Relaxed structures from a DFT study of these cases:
- the sublimation Zr2(C8H13O3)2(OiPr)6(s) → Zr2(C8H13O3)2(OiPr)6(g) (C8H13O3 has SMILES CC([O-])=CC(=O)OC(C)(C)C); molecular crystal, 2 formula units per primitive cell
- the sublimation 1/2 Zr2(C8H13O3)2(OiPr)6(s) → ZrC17H34O6(g) (C8H13O3 has SMILES CC([O-])=CC(=O)OC(C)(C)C); molecular crystal, 2 formula units per primitive cell
- gaseous Zr2(C8H13O3)2(OiPr)6 in the saturated vapor over solid Zr2(C8H13O3)2(OiPr)6 (C8H13O3 has SMILES CC([O-])=CC(=O)OC(C)(C)C); molecular crystal, 2 formula units per primitive cell
- gaseous ZrC17H34O6 in the saturated vapor over solid Zr2(C8H13O3)2(OiPr)6 (C8H13O3 has SMILES CC([O-])=CC(=O)OC(C)(C)C); molecular crystal, 2 formula units per primitive cell
- gaseous Zr2(C8H13O3)2(OiPr)6 (C8H13O3 has SMILES CC([O-])=CC(=O)OC(C)(C)C); 2 formula units per primitive cell
- gaseous ZrC17H34O6, the monomer of Zr2(C8H13O3)2(OiPr)6 (C8H13O3 has SMILES CC([O-])=CC(=O)OC(C)(C)C); 2 formula units per primitive cell

They can include metastable forms, forms that only their symmetry keeps from distorting, and reference structures, such as a clean host or a free molecule. Many lattices were held, and may come from another functional.

The crystal (ZrC17H34O6), relaxed in rev-vdW-DF2 with the lattice free:
{"group": "P-1", "cell": {"a": 10.772, "b": 13.071, "c": 15.962, "alpha": 104.83, "beta": 91.11, "gamma": 90.01}, "sites": [["C", "2i", 0.0424, 0.5684, 0.9083], ["C", "2i", 0.0554, 0.9076, 0.8322], ["C", "2i", 0.0799, 0.1218, 0.1592], ["C", "2i", 0.1013, 0.1963, 0.6981], ["C", "2i", 0.1063, 0.509, 0.7509], ["C", "2i", 0.1099, 0.1107, 0.0643], ["C", "2i", 0.1136, 0.2327, 0.2141], ["C", "2i", 0.1209, 0.0792, 0.6553], ["C", "2i", 0.1225, 0.4933, 0.8419], ["C", "2i", 0.1503, 0.6748, 0.6004], ["C", "2i", 0.1523, 0.7331, 0.1387], ["C", "2i", 0.169, 0.7406, 0.5352], ["C", "2i", 0.1725, 0.0314, 0.2644], ["C", "2i", 0.173, 0.6713, 0.4423], ["C", "2i", 0.2414, 0.7225, 0.0656], ["C", "2i", 0.2541, 0.3831, 0.4944], ["C", "2i", 0.257, 0.0508, 0.6383], ["C", "2i", 0.2596, 0.8072, 0.0286], ["C", "2i", 0.2665, 0.2924, 0.9535], ["C", "2i", 0.2697, 0.9653, 0.2792], ["C", "2i", 0.289, 0.493, 0.2382], ["C", "2i", 0.2908, 0.9444, 0.3601], ["C", "2i", 0.2981, 0.2781, 0.5098], ["C", "2i", 0.3393, 0.7998, 0.9579], ["C", "2i", 0.3849, 0.819, 0.7732], ["C", "2i", 0.3993, 0.8771, 0.3732], ["C", "2i", 0.4002, 0.3058, 0.9284], ["C", "2i", 0.4045, 0.2305, 0.4504], ["C", "2i", 0.4081, 0.0101, 0.8528], ["C", "2i", 0.4182, 0.2829, 0.8309], ["C", "2i", 0.4198, 0.4479, 0.2381], ["C", "2i", 0.4283, 0.8964, 0.8576], ["C", "2i", 0.4363, 0.1191, 0.1193], ["C", "2i", 0.4912, 0.4942, 0.3231], ["H", "2i", 0.0014, 0.2133, 0.7059], ["H", "2i", 0.0091, 0.495, 0.7276], ["H", "2i", 0.0477, 0.1618, 0.0374], ["H", "2i", 0.0572, 0.444, 0.1085], ["H", "2i", 0.0589, 0.5557, 0.9731], ["H", "2i", 0.0627, 0.2913, 0.1883], ["H", "2i", 0.0639, 0.6278, 0.5844], ["H", "2i", 0.0671, 0.6513, 0.9113], ["H", "2i", 0.0724, 0.9914, 0.8659], ["H", "2i", 0.0809, 0.8944, 0.764], ["H", "2i", 0.0812, 0.6703, 0.1199], ["H", "2i", 0.0843, 0.0324, 0.6982], ["H", "2i", 0.0864, 0.6246, 0.4264], ["H", "2i", 0.0894, 0.2438, 0.2823], ["H", "2i", 0.0955, 0.4105, 0.8398], ["H", "2i", 0.0967, 0.0283, 0.0263], ["H", "2i", 0.1071, 0.8108, 0.1557], ["H", "2i", 0.1157, 0.8593, 0.8633], ["H", "2i", 0.1327, 0.5906, 0.751], ["H", "2i", 0.1401, 0.2454, 0.6581], ["H", "2i", 0.1427, 0.7266, 0.6663], ["H", "2i", 0.1472, 0.2186, 0.7626], ["H", "2i", 0.1663, 0.454, 0.7053], ["H", "2i", 0.1755, 0.4143, 0.5363], ["H", "2i", 0.1815, 0.7208, 0.3963], ["H", "2i", 0.2017, 0.7207, 0.1964], ["H", "2i", 0.2054, 0.348, 0.9311], ["H", "2i", 0.2063, 0.134, 0.0574], ["H", "2i", 0.2134, 0.8822, 0.0555], ["H", "2i", 0.2136, 0.2479, 0.21], ["H", "2i", 0.223, 0.3712, 0.4263], ["H", "2i", 0.2285, 0.6203, 0.5999], ["H", "2i", 0.2317, 0.4722, 0.288], ["H", "2i", 0.2331, 0.211, 0.9245], ["H", "2i", 0.2439, 0.4621, 0.1742], ["H", "2i", 0.2521, 0.6163, 0.4341], ["H", "2i", 0.2589, 0.7842, 0.5508], ["H", "2i", 0.2599, 0.3087, 0.0245], ["H", "2i", 0.2659, 0.9666, 0.6044], ["H", "2i", 0.2874, 0.8335, 0.7586], ["H", "2i", 0.2937, 0.58, 0.2513], ["H", "2i", 0.2975, 0.0983, 0.5976], ["H", "2i", 0.3091, 0.0244, 0.8414], ["H", "2i", 0.3099, 0.0664, 0.7], ["H", "2i", 0.3284, 0.9291, 0.2248], ["H", "2i", 0.3295, 0.4425, 0.5083], ["H", "2i", 0.3309, 0.2922, 0.5784], ["H", "2i", 0.3586, 0.3338, 0.802], ["H", "2i", 0.3698, 0.8205, 0.4096], ["H", "2i", 0.3738, 0.2167, 0.3819], ["H", "2i", 0.3774, 0.1027, 0.1699], ["H", "2i", 0.3949, 0.1997, 0.7995], ["H", "2i", 0.3952, 0.7363, 0.7758], ["H", "2i", 0.4095, 0.0624, 0.0578], ["H", "2i", 0.4123, 0.3607, 0.2285], ["H", "2i", 0.4141, 0.5384, 0.6801], ["H", "2i", 0.4187, 0.2002, 0.1145], ["H", "2i", 0.4332, 0.1541, 0.4615], ["H", "2i", 0.4398, 0.0664, 0.9132], ["H", "2i", 0.441, 0.8345, 0.3119], ["H", "2i", 0.4413, 0.8319, 0.7198], ["H", "2i", 0.4439, 0.4759, 0.3783], ["H", "2i", 0.4596, 0.251, 0.9537], ["H", "2i", 0.4617, 0.0246, 0.7989], ["H", "2i", 0.4712, 0.9285, 0.4132], ["H", "2i", 0.4843, 0.7021, 0.1823], ["H", "2i", 0.4857, 0.2841, 0.4617], ["H", "2i", 0.4986, 0.581, 0.3349], ["O", "2i", 0.0485, 0.0491, 0.5753], ["O", "2i", 0.0733, 0.8152, 0.5417], ["O", "2i", 0.0955, 0.0792, 0.3206], ["O", "2i", 0.1638, 0.0421, 0.1826], ["O", "2i", 0.1977, 0.2063, 0.4969], ["O", "2i", 0.2242, 0.9814, 0.4269], ["O", "2i", 0.2486, 0.5071, 0.8678], ["O", "2i", 0.2959, 0.6321, 0.0405], ["O", "2i", 0.3473, 0.8892, 0.9306], ["O", "2i", 0.4007, 0.7184, 0.9204], ["O", "2i", 0.4421, 0.4119, 0.9707], ["O", "2i", 0.4854, 0.4678, 0.1685], ["Zr", "2i", 0.0718, 0.0959, 0.459], ["Zr", "2i", 0.4051, 0.5526, 0.9303]]}

A free molecule (34 C, 68 H, 12 O and 2 Zr atoms), relaxed in rev-vdW-DF2:
116
pbc="F F F"
H 1.88 5.405 0.583
H -1.88 -5.405 -0.583
H 0.287 4.318 -2.267
H 0.47 5.799 -1.274
H -1.066 4.866 -1.267
H -0.287 -4.318 2.267
H -0.47 -5.799 1.274
H 1.066 -4.866 1.267
H -1.475 4.757 1.869
H -2.755 3.935 0.933
H -3.192 4.951 2.34
H -1.752 2.5 4.885
H -2.551 4.094 4.741
H -0.858 3.885 4.199
H 0.671 -2.615 3.622
H 2.277 -2.454 4.394
H 2.092 -2.214 2.626
H -0.375 -0.842 5.119
H 0.393 0.762 5.261
H 1.174 -0.668 6
H 1.475 -4.757 -1.869
H 2.755 -3.935 -0.933
H 3.192 -4.951 -2.34
H 1.752 -2.5 -4.885
H 2.551 -4.094 -4.741
H 0.858 -3.885 -4.199
H -0.671 2.615 -3.622
H -2.277 2.454 -4.394
H -2.092 2.214 -2.626
H 0.375 0.842 -5.119
H -0.393 -0.762 -5.261
H -1.174 0.668 -6
H -3.443 1.336 0.699
H -4.637 0.072 0.271
H -3.482 0.668 -0.958
H -1.95 -1.8 2.236
H -3.714 -1.501 2.175
H -2.594 -0.186 2.644
H 3.443 -1.336 -0.699
H 4.637 -0.072 -0.271
H 3.482 -0.668 0.958
H 1.95 1.8 -2.236
H 3.714 1.501 -2.175
H 2.594 0.186 -2.644
H 2.068 4.117 4.998
H 3.174 2.858 5.606
H 1.93 2.438 4.395
H 3.727 1.528 2.793
H 5.042 1.939 3.928
H 5.059 2.604 2.275
H 5.311 4.902 3.287
H 5.192 4.258 4.95
H 4.066 5.531 4.401
H -2.068 -4.117 -4.998
H -3.174 -2.858 -5.606
H -1.93 -2.438 -4.395
H -3.727 -1.528 -2.793
H -5.042 -1.939 -3.928
H -5.059 -2.604 -2.275
H -5.311 -4.902 -3.287
H -5.192 -4.258 -4.95
H -4.066 -5.531 -4.401
H -3.315 2.533 2.937
H 2.312 -0.028 3.862
H 3.315 -2.533 -2.937
H -2.312 0.028 -3.862
H -2.779 -1.552 -0.102
H 2.779 1.552 0.102
O 2.96 4.223 2.483
O -2.96 -4.223 -2.483
O 1.641 2.423 2.043
O -1.641 -2.423 -2.043
O -0.012 2.747 -0.11
O 0.012 -2.747 0.11
O -1.424 2.089 2.298
O 0.592 -0.067 2.746
O 1.424 -2.089 -2.298
O -0.592 0.067 -2.746
C 1.997 3.612 1.761
C -1.997 -3.612 -1.761
C 1.477 4.402 0.71
C -1.477 -4.402 -0.71
C 0.515 3.922 -0.177
C -0.515 -3.922 0.177
O -1.265 -0.193 0.223
O 1.265 0.193 -0.223
C 0.033 4.793 -1.306
C -0.033 -4.793 1.306
C -2.447 4.242 1.944
C -1.846 3.399 4.258
C 1.619 -2.054 3.606
C 0.592 -0.313 5.134
C 2.447 -4.242 -1.944
C 1.846 -3.399 -4.258
C -1.619 2.054 -3.606
C -0.592 0.313 -5.134
C -3.604 0.421 0.108
C -2.723 -1.058 1.984
C 3.604 -0.421 -0.108
C 2.723 1.058 -1.984
C 2.634 3.215 4.715
C 4.406 2.326 3.116
C 4.613 4.629 4.092
C -2.634 -3.215 -4.715
C -4.406 -2.326 -3.116
C -4.613 -4.629 -4.092
C -2.32 3.022 2.855
C 1.34 -0.569 3.826
C 2.32 -3.022 -2.855
C -1.34 0.569 -3.826
C -2.605 -0.655 0.519
C 2.605 0.655 -0.519
C 3.642 3.551 3.618
C -3.642 -3.551 -3.618
Zr -0.025 1.131 1.334
Zr 0.025 -1.131 -1.334

A free molecule (34 C, 68 H, 12 O and 2 Zr atoms), relaxed in rev-vdW-DF2:
116
pbc="F F F"
H 1.327 -4.656 -2.757
H -1.415 4.675 2.664
H 3.056 -4.069 0.234
H 3.613 -2.835 -0.907
H 3.318 -4.505 -1.488
H -3.591 2.723 0.768
H -3.412 4.395 1.399
H -3.1 4.021 -0.33
H 0.6 -4.515 1.842
H -0.445 -5.91 2.246
H -0.427 -5.248 0.582
H -3.681 -3.916 1.988
H -3.036 -5.546 2.341
H -2.977 -4.9 0.674
H -4.381 1.133 -1.236
H -5.694 0.004 -1.694
H -4.118 -0.061 -2.534
H -4.54 0.314 1.215
H -4.338 -1.424 1.562
H -5.837 -0.84 0.776
H 0.918 5.354 -0.499
H -0.283 4.784 -1.688
H 0.9 6.044 -2.151
H 3.418 5.34 -2.448
H 3.39 4.678 -0.785
H 3.857 3.631 -2.153
H 4.891 1.046 -1.058
H 5.582 -0.568 -0.705
H 4.026 -0.424 -1.58
H 4.913 1.674 1.446
H 4.126 0.584 2.622
H 5.644 0.084 1.824
H 0.553 -2.178 2.897
H 1.195 -1.179 4.235
H 1.966 -1.124 2.62
H -1.918 0.706 3.074
H -1.198 -0.096 4.499
H -1.8 -1.078 3.128
H -1.934 1.421 -2.458
H -0.454 2.329 -2.867
H -1.3 1.389 -4.134
H 1.704 -0.782 -3.194
H 0.991 0.132 -4.554
H 1.764 1.007 -3.197
H -3.059 -5.634 -2.385
H -4.398 -4.659 -3.045
H -3.296 -3.947 -1.835
H -2.791 -2.022 -3.42
H -3.765 -2.691 -4.759
H -2.032 -2.359 -5.006
H -1.883 -4.766 -5.842
H -3.585 -5.107 -5.419
H -2.275 -6.113 -4.737
H 3.062 5.574 2.258
H 4.348 4.68 3.109
H 3.325 3.837 1.912
H 3.576 2.815 4.884
H 1.824 2.613 5.145
H 2.569 2.094 3.6
H 1.71 5.075 5.733
H 3.449 5.295 5.385
H 2.234 6.301 4.546
H -1.439 -3.77 3.086
H -4.31 -1.922 -0.884
H 1.545 3.809 -3.087
H 3.652 -1.06 0.813
H 0.558 0.888 3.04
H -0.767 -0.721 -2.997
O -1.033 -4.273 -3.456
O 0.956 4.397 3.375
O -1.219 -2.746 -1.784
O 1.191 2.81 1.765
O 1.039 -2.444 -0.275
O -1.011 2.484 0.181
O -1.379 -2.83 1.269
O -2.688 -0.758 -0.39
O 1.49 2.852 -1.279
O 2.664 0.675 0.386
C -0.508 -3.592 -2.414
C 0.455 3.667 2.356
C 0.839 -3.912 -2.13
C -0.895 3.943 2.049
C 1.536 -3.324 -1.074
C -1.556 3.33 0.982
O -0.07 -0.026 1.308
O 0.053 0.106 -1.301
C 2.965 -3.72 -0.807
C -3.002 3.652 0.704
C -0.376 -4.985 1.651
C -2.886 -4.635 1.74
C -4.605 0.103 -1.561
C -4.746 -0.702 0.839
C 0.757 5.122 -1.565
C 3.188 4.448 -1.844
C 4.646 0.008 -0.779
C 4.692 0.619 1.679
C 1.005 -1.207 3.15
C -1.293 -0.139 3.402
C -1.019 1.407 -3.068
C 1.151 0.132 -3.463
C -3.353 -4.621 -2.699
C -2.777 -2.709 -4.274
C -2.555 -5.092 -5.034
C 3.329 4.601 2.699
C 2.591 2.851 4.392
C 2.442 5.297 4.943
C -1.511 -4.025 2.006
C -4.085 -0.893 -0.526
C 1.728 4.031 -2.013
C 3.882 -0.006 0.545
C 0.081 -0.064 2.747
C -0.184 0.178 -2.729
C -2.461 -4.142 -3.843
C 2.362 4.254 3.831
Zr -0.891 -1.451 -0.023
Zr 0.939 1.508 0.019

A free molecule (17 C, 34 H, 6 O and 1 Zr atoms), relaxed in rev-vdW-DF2:
58
pbc="F F F"
H 4.427 -0.5 -0.913
H 2.975 -0.286 -4.08
H 4.457 0.191 -3.188
H 3.177 1.392 -3.558
H 0.099 3.412 2.095
H -0.149 3.811 0.372
H -1.271 4.454 1.604
H -2.868 1.07 2.311
H -2.929 2.797 2.768
H -1.534 1.787 3.256
H -3.579 -1.488 -1.619
H -4.02 -3.216 -1.459
H -2.624 -2.733 -2.466
H -3.403 -1.289 0.938
H -2.286 -2.363 1.826
H -3.805 -3.019 1.15
H -2.815 3.075 -2.424
H -2.018 3.556 -3.951
H -1.07 3.457 -2.44
H -2.44 -0.218 -4.256
H -2.84 1.33 -5.056
H -3.633 0.885 -3.515
H 2.965 0.652 3.281
H 2.06 -0.434 4.365
H 1.356 0.039 2.793
H 1.112 -2.417 2.087
H 1.817 -2.996 3.623
H 2.555 -3.474 2.074
H 4.765 -2.63 2.975
H 4.003 -2.059 4.487
H 4.933 -0.922 3.471
H -2.282 2.522 0.362
H -1.854 -3.653 -0.276
H -0.632 1.467 -3.88
O 3.5 -1.095 1.34
O 1.433 -0.65 0.52
O 1.357 0.206 -2.04
O -0.719 1.243 0.765
O -1.151 -1.747 -0.484
O -1.367 0.843 -2.076
C 2.686 -0.71 0.343
C 3.345 -0.395 -0.875
C 2.649 0.035 -1.993
C 3.375 0.347 -3.272
C -0.663 3.581 1.317
C -2.263 1.978 2.452
C -3.177 -2.511 -1.542
C -2.982 -2.308 0.976
C -1.887 2.994 -3.013
C -2.688 0.84 -4.081
C 2.289 -0.217 3.31
C 2.051 -2.652 2.603
C 4.249 -1.783 3.451
C -1.533 2.337 1.161
C -2.257 -2.621 -0.33
C -1.575 1.526 -3.295
C 2.972 -1.436 2.692
Zr -0.294 -0.006 -0.685

A free molecule (17 C, 34 H, 6 O and 1 Zr atoms), relaxed in rev-vdW-DF2:
58
pbc="F F F"
H -0.716 4.504 0.487
H -3.229 3.679 -1.79
H -2.878 4.828 -0.457
H -3.958 3.419 -0.199
H 1.036 -2.531 2.413
H 0.528 -1.32 3.624
H 0.132 -3.045 3.869
H -2.443 -3.127 1.058
H -1.691 -4.138 2.329
H -0.736 -3.625 0.907
H 1.316 -1.271 -3.918
H 1.216 -2.799 -3.001
H 2.812 -2.142 -3.475
H 1.928 -2.834 -0.533
H 2.502 -1.329 0.238
H 3.536 -2.172 -0.952
H -1.811 -2.345 -3.543
H -3.177 -3.502 -3.506
H -1.896 -3.583 -2.261
H -4.641 -0.249 -2.161
H -4.866 -1.493 -3.427
H -3.47 -0.376 -3.501
H 1.617 2.067 3.581
H 3.165 1.247 3.257
H 1.694 0.753 2.371
H 2.801 1.203 0.102
H 4.325 1.69 0.894
H 3.512 2.811 -0.228
H 3.565 4.576 1.578
H 4.32 3.443 2.735
H 2.791 4.266 3.157
H -1.866 -1.76 3.076
H 2.445 -0.17 -1.982
H -3.951 -2.509 -1.339
O 1.346 3.319 1.244
O 0.442 1.388 0.456
O -2.044 1.631 -0.594
O -0.924 -0.977 1.439
O 0.543 -0.717 -1.45
O -2.382 -1.208 -1.186
C 0.35 2.633 0.65
C -0.765 3.437 0.281
C -1.889 2.899 -0.32
C -3.048 3.774 -0.708
C 0.234 -2.249 3.114
C -1.516 -3.313 1.621
C 1.799 -1.874 -3.136
C 2.497 -1.905 -0.7
C -2.495 -2.902 -2.883
C -4.119 -0.954 -2.823
C 2.234 1.609 2.793
C 3.343 2.046 0.545
C 3.361 3.806 2.336
C -1.075 -2.049 2.355
C 1.852 -1.096 -1.823
C -3.276 -1.928 -2.003
C 2.582 2.645 1.726
Zr -0.963 -0.18 -0.339
